Relaxed structures: Fm-3m SnTe(100) on Pm-3m SrTiO3(100)

4 cells of SnTe(100) on 5 of SrTiO3(100), with [01-1] along [012]; the film is strained by −2.6% and −2.6% in the plane and +0.3% along its normal. The learned potential PET-MAD placed the film on the substrate, for up to three pairs of terminations. DFT then relaxed up to 6 Å on each side of the interface, with the rest of the substrate held and the rest of the film rigid, and the same atoms of each slab alone.

The interface (75 O, 28 Sn, 25 Sr, 28 Te and 25 Ti atoms), relaxed in r2SCAN+rVV10:
181
Lattice="3.902 7.804 0 -7.804 3.902 0 0 0 53.76" pbc="T T F"
O -5.815 3.936 7.05
O -1.913 3.936 7.05
O -5.815 7.838 7.05
O -1.913 7.838 7.05
O 1.989 7.838 7.05
Ti -2.012 1.905 7.143
O -3.856 1.979 7.056
O 0.046 1.979 7.056
Ti -5.914 5.807 7.143
Ti -2.012 5.807 7.143
Ti 1.89 5.807 7.143
O -3.856 5.881 7.056
O 0.046 5.881 7.056
Ti -2.012 9.709 7.143
O -3.856 9.783 7.056
Sr -3.937 3.886 8.884
Sr -0.035 3.886 8.884
Sr -3.937 7.788 8.884
Sr -0.035 7.788 8.884
Sr 3.867 7.788 8.884
O -1.932 1.957 8.984
O -5.834 5.859 8.984
O -1.932 5.859 8.984
O 1.97 5.859 8.984
O -1.932 9.761 8.984
O -3.88 1.952 10.934
O 0.022 1.952 10.934
O -5.825 3.902 10.935
O -1.923 3.902 10.935
O -3.88 5.854 10.934
O 0.022 5.854 10.934
O -5.825 7.804 10.935
O -1.923 7.804 10.935
O 1.979 7.804 10.935
O -3.88 9.755 10.934
Ti -1.994 1.948 10.952
Ti -5.896 5.85 10.952
Ti -1.994 5.85 10.952
Ti 1.908 5.85 10.952
Ti -1.994 9.752 10.952
Sr 0 0 12.874
O -1.951 1.951 12.874
Sr -3.902 3.902 12.874
Sr 0 3.902 12.874
O -5.853 5.853 12.874
O -1.951 5.853 12.874
O 1.951 5.853 12.874
Sr -3.902 7.804 12.874
Sr 0 7.804 12.874
O -1.951 9.755 12.874
O -3.902 1.951 14.825
Ti -1.951 1.951 14.825
O 0 1.951 14.825
O -5.853 3.902 14.825
O -1.951 3.902 14.825
O 1.951 3.902 14.825
Ti -5.853 5.853 14.825
O -3.902 5.853 14.825
Ti -1.951 5.853 14.825
O 0 5.853 14.825
Ti 1.951 5.853 14.825
O -1.951 7.804 14.825
O 1.951 7.804 14.825
O -3.902 9.755 14.825
Ti -1.951 9.755 14.825
Sr 0 0 16.776
O -1.951 1.951 16.776
Sr -3.902 3.902 16.776
Sr 0 3.902 16.776
O -5.853 5.853 16.776
O -1.951 5.853 16.776
O 1.951 5.853 16.776
Sr -3.902 7.804 16.776
Sr 0 7.804 16.776
O -1.951 9.755 16.776
O -3.902 1.951 18.727
Ti -1.951 1.951 18.727
O 0 1.951 18.727
O -5.853 3.902 18.727
O -1.951 3.902 18.727
O 1.951 3.902 18.727
Ti -5.853 5.853 18.727
O -3.902 5.853 18.727
Ti -1.951 5.853 18.727
O 0 5.853 18.727
Ti 1.951 5.853 18.727
O -1.951 7.804 18.727
O 1.951 7.804 18.727
O -3.902 9.755 18.727
Ti -1.951 9.755 18.727
Sr -7.761 3.941 20.641
Sr -0.044 3.863 20.64
Sr -3.864 7.761 20.64
Sr -0.04 7.847 20.641
O -1.944 1.914 20.655
Sr -3.903 3.901 20.651
O -5.859 5.892 20.655
O -1.912 5.86 20.655
O 1.952 5.853 20.723
O -1.989 9.749 20.655
O -3.893 1.946 22.592
O 0.001 1.952 22.588
O -5.858 3.895 22.592
O -1.944 3.911 22.591
O -3.909 5.86 22.591
Ti 1.95 5.853 22.557
O -1.951 7.805 22.588
Ti -1.948 1.957 22.695
O 1.948 3.937 22.741
Ti -5.86 5.846 22.696
Ti -1.96 5.857 22.694
O 0.034 5.858 22.739
O 1.956 7.772 22.739
Ti -1.946 9.749 22.696
O -3.935 9.753 22.741
Sr -3.903 3.901 24.419
Sr -0.032 3.892 24.449
Sr -3.891 7.773 24.45
O -1.918 2.029 24.543
Sr -7.776 3.916 24.451
O -5.882 5.777 24.544
O -2.026 5.885 24.543
Sr -0.013 7.832 24.45
O -1.873 9.724 24.544
O 1.951 5.859 25.022
Sn 1.956 5.862 27.107
Te -0.965 4.888 27.72
Te -4.867 6.842 27.722
Te 0.983 8.789 27.72
Te -2.921 10.744 27.721
Sn 0.008 1.964 27.829
Sn -1.944 7.82 27.829
Sn -3.894 3.915 27.912
Te 0.009 1.96 30.785
Te -3.892 3.911 30.837
Sn -0.914 4.896 30.78
Sn -4.877 6.889 30.781
Te -1.941 7.812 30.785
Sn 0.993 8.737 30.778
Sn -2.968 10.732 30.78
Te 1.96 5.861 30.885
Sn 0.009 1.965 33.999
Sn -3.893 3.916 33.999
Te -0.966 4.892 33.999
Sn 1.96 5.867 33.999
Te -4.868 6.843 33.999
Sn -1.942 7.818 33.999
Te 0.985 8.794 33.999
Te -2.917 10.745 33.999
Te 0.009 1.965 37.176
Te -3.893 3.916 37.176
Sn -0.966 4.892 37.176
Te 1.96 5.867 37.176
Sn -4.868 6.843 37.176
Te -1.942 7.818 37.176
Sn 0.985 8.794 37.176
Sn -2.917 10.745 37.176
Sn 0.009 1.965 40.354
Sn -3.893 3.916 40.354
Te -0.966 4.892 40.354
Sn 1.96 5.867 40.354
Te -4.868 6.843 40.354
Sn -1.942 7.818 40.354
Te 0.985 8.794 40.354
Te -2.917 10.745 40.354
Te 0.018 1.95 43.568
Te -3.884 3.901 43.568
Sn -0.959 4.881 43.634
Te 1.969 5.852 43.568
Sn -4.861 6.831 43.634
Te -1.933 7.803 43.568
Sn 0.992 8.783 43.634
Sn -2.91 10.733 43.634
Sn -0.012 1.977 46.557
Sn -3.914 3.928 46.557
Sn 1.939 5.879 46.557
Sn -1.963 7.83 46.557
Te -0.99 4.897 46.687
Te -4.892 6.848 46.687
Te 0.961 8.799 46.687
Te -2.941 10.75 46.687

The strained slab of Fm-3m SnTe(100) alone (28 Sn and 28 Te atoms), relaxed in r2SCAN+rVV10:
56
Lattice="3.902 7.804 0 -7.804 3.902 0 0 0 33.6" pbc="T T F"
Te -0.967 4.894 7.287
Te -4.869 6.846 7.288
Te 0.984 8.797 7.288
Te -2.919 10.747 7.289
Sn 0.008 1.974 7.418
Sn -3.894 3.926 7.42
Sn 1.962 5.88 7.417
Sn -1.942 7.83 7.418
Sn -0.968 4.893 10.349
Sn -4.868 6.843 10.348
Sn 0.984 8.797 10.349
Sn -2.916 10.748 10.348
Te 0.011 1.963 10.413
Te -3.891 3.914 10.413
Te 1.962 5.865 10.409
Te -1.941 7.816 10.413
Sn 0.013 1.973 13.625
Sn -3.889 3.924 13.625
Te -0.963 4.899 13.625
Sn 1.964 5.875 13.625
Te -4.865 6.85 13.625
Sn -1.938 7.826 13.625
Te 0.988 8.801 13.625
Te -2.914 10.752 13.625
Te 0.013 1.973 16.803
Te -3.889 3.924 16.803
Sn -0.963 4.899 16.803
Te 1.964 5.875 16.803
Sn -4.865 6.85 16.803
Te -1.938 7.826 16.803
Sn 0.988 8.801 16.803
Sn -2.914 10.752 16.803
Sn 0.013 1.973 19.98
Sn -3.889 3.924 19.98
Te -0.963 4.899 19.98
Sn 1.964 5.875 19.98
Te -4.865 6.85 19.98
Sn -1.938 7.826 19.98
Te 0.988 8.801 19.98
Te -2.914 10.752 19.98
Te 0.021 1.957 23.194
Te -3.881 3.908 23.194
Te 1.973 5.859 23.194
Te -1.929 7.81 23.194
Sn -0.956 4.888 23.26
Sn -4.857 6.839 23.26
Sn 0.995 8.79 23.26
Sn -2.906 10.741 23.26
Sn -0.008 1.984 26.183
Sn -3.91 3.935 26.183
Sn 1.942 5.886 26.183
Sn -1.959 7.837 26.183
Te -0.986 4.904 26.313
Te -4.888 6.855 26.313
Te 0.965 8.806 26.313
Te -2.937 10.757 26.313

The interface (75 O, 28 Sn, 25 Sr, 28 Te and 25 Ti atoms), relaxed in r2SCAN+rVV10:
181
Lattice="3.902 7.804 0 -7.804 3.902 0 0 0 53.76" pbc="T T F"
O -1.954 1.948 7.141
O -5.856 5.85 7.141
O -1.954 5.85 7.141
O 1.948 5.85 7.141
O -1.954 9.752 7.141
Sr -7.8 3.904 7.349
Sr -3.898 3.904 7.349
Sr 0.004 3.904 7.349
Sr -3.898 7.806 7.349
Sr 0.004 7.806 7.349
Ti -1.95 1.952 9.041
Ti -5.852 5.854 9.041
Ti -1.95 5.854 9.041
Ti 1.952 5.854 9.041
Ti -1.95 9.756 9.041
O -0.001 1.949 9.086
O -5.854 3.9 9.086
O -1.952 3.9 9.086
O 1.95 3.9 9.086
O -3.903 5.851 9.086
O -0.001 5.851 9.086
O -1.952 7.802 9.086
O 1.95 7.802 9.086
O -3.903 9.753 9.086
O -0.001 9.753 9.086
O -1.952 1.949 11.052
Sr -7.802 3.903 11.094
Sr -3.9 3.903 11.094
Sr 0.002 3.903 11.094
O -5.854 5.851 11.052
O -1.952 5.851 11.052
O 1.95 5.851 11.052
Sr -3.9 7.805 11.094
Sr 0.002 7.805 11.094
O -1.952 9.753 11.052
O -3.902 1.951 12.987
Ti -1.951 1.951 12.987
O 0 1.951 12.987
O -5.853 3.902 12.987
O -1.951 3.902 12.987
O 1.951 3.902 12.987
Ti -5.853 5.853 12.987
O -3.902 5.853 12.987
Ti -1.951 5.853 12.987
O 0 5.853 12.987
Ti 1.951 5.853 12.987
O -1.951 7.804 12.987
O 1.951 7.804 12.987
O -3.902 9.755 12.987
Ti -1.951 9.755 12.987
Sr 0 0 14.938
O -1.951 1.951 14.938
Sr -3.902 3.902 14.938
Sr 0 3.902 14.938
O -5.853 5.853 14.938
O -1.951 5.853 14.938
O 1.951 5.853 14.938
Sr -3.902 7.804 14.938
Sr 0 7.804 14.938
O -1.951 9.755 14.938
O -3.902 1.951 16.889
Ti -1.951 1.951 16.889
O 0 1.951 16.889
O -5.853 3.902 16.889
O -1.951 3.902 16.889
O 1.951 3.902 16.889
Ti -5.853 5.853 16.889
O -3.902 5.853 16.889
Ti -1.951 5.853 16.889
O 0 5.853 16.889
Ti 1.951 5.853 16.889
O -1.951 7.804 16.889
O 1.951 7.804 16.889
O -3.902 9.755 16.889
Ti -1.951 9.755 16.889
Sr 0 0 18.84
O -1.951 1.951 18.84
Sr -3.902 3.902 18.84
Sr 0 3.902 18.84
O -5.853 5.853 18.84
O -1.951 5.853 18.84
O 1.951 5.853 18.84
Sr -3.902 7.804 18.84
Sr 0 7.804 18.84
O -1.951 9.755 18.84
O -3.894 1.955 20.713
O -5.846 7.806 20.714
Ti -1.972 1.95 20.758
O -0.011 1.952 20.835
O -5.852 3.922 20.833
O -1.939 3.898 20.781
O -3.904 5.848 20.781
Ti -1.964 5.849 20.753
Ti 1.935 5.837 20.766
Ti -5.86 5.859 20.765
O 0.011 5.862 20.776
O -1.953 7.813 20.776
O 1.96 7.793 20.838
Ti -1.95 9.745 20.773
O -3.881 9.763 20.837
O -1.937 5.867 22.68
O -2.114 1.974 22.767
Sr -3.917 3.898 22.774
Sr -0.015 3.901 22.771
O 1.942 5.684 22.761
O -5.836 6.026 22.766
Sr -3.919 7.801 22.782
Sr -0.017 7.796 22.771
O -1.763 9.753 22.76
Sr -3.909 11.689 22.788
O -1.956 3.928 24.544
Ti -2.007 5.822 24.534
O -3.877 5.89 24.546
O 1.974 7.797 24.539
O -3.858 9.766 24.532
Ti -1.9 1.986 24.603
O 0.002 1.955 24.564
O -5.841 3.936 24.556
Ti -5.841 5.76 24.612
O 0.003 5.845 24.554
Ti 1.838 5.921 24.612
O -1.909 7.807 24.556
Ti -2.051 9.66 24.621
O -3.835 1.968 25.127
O -5.832 7.841 25.12
Sn -3.857 2.005 27.329
Sn -5.799 7.844 27.315
Te -0.946 2.974 27.607
Te -4.849 4.947 27.597
Sn -1.871 5.93 27.637
Te 1.035 6.866 27.607
Te -2.864 8.857 27.599
Sn -7.746 3.967 27.697
Te -1.91 5.918 30.558
Sn -0.943 2.978 30.68
Te -7.763 3.966 30.669
Sn -4.85 4.954 30.686
Sn 1.035 6.878 30.693
Sn -2.869 8.862 30.7
Te -3.86 2.016 30.809
Te -5.81 7.868 30.809
Sn -3.861 2.018 33.891
Te -0.934 2.994 33.891
Sn -7.763 3.969 33.891
Te -4.836 4.945 33.891
Sn -1.91 5.92 33.891
Te 1.017 6.896 33.891
Sn -5.812 7.871 33.891
Te -2.885 8.847 33.891
Te -3.861 2.018 37.069
Sn -0.934 2.994 37.069
Te -7.763 3.969 37.069
Sn -4.836 4.945 37.069
Te -1.91 5.92 37.069
Sn 1.017 6.896 37.069
Te -5.812 7.871 37.069
Sn -2.885 8.847 37.069
Sn -3.861 2.018 40.246
Te -0.934 2.994 40.246
Sn -7.763 3.969 40.246
Te -4.836 4.945 40.246
Sn -1.91 5.92 40.246
Te 1.017 6.896 40.246
Sn -5.812 7.871 40.246
Te -2.885 8.847 40.246
Te -3.852 2.003 43.46
Sn -0.927 2.983 43.526
Te -7.754 3.954 43.46
Sn -4.829 4.934 43.526
Te -1.901 5.905 43.46
Sn 1.024 6.885 43.526
Te -5.803 7.856 43.46
Sn -2.878 8.836 43.526
Sn 0.02 0.079 46.449
Sn -3.882 2.03 46.449
Sn 1.971 3.981 46.449
Sn -1.931 5.932 46.449
Te -0.958 2.999 46.579
Te -4.86 4.95 46.579
Te 0.993 6.901 46.579
Te -2.909 8.852 46.579
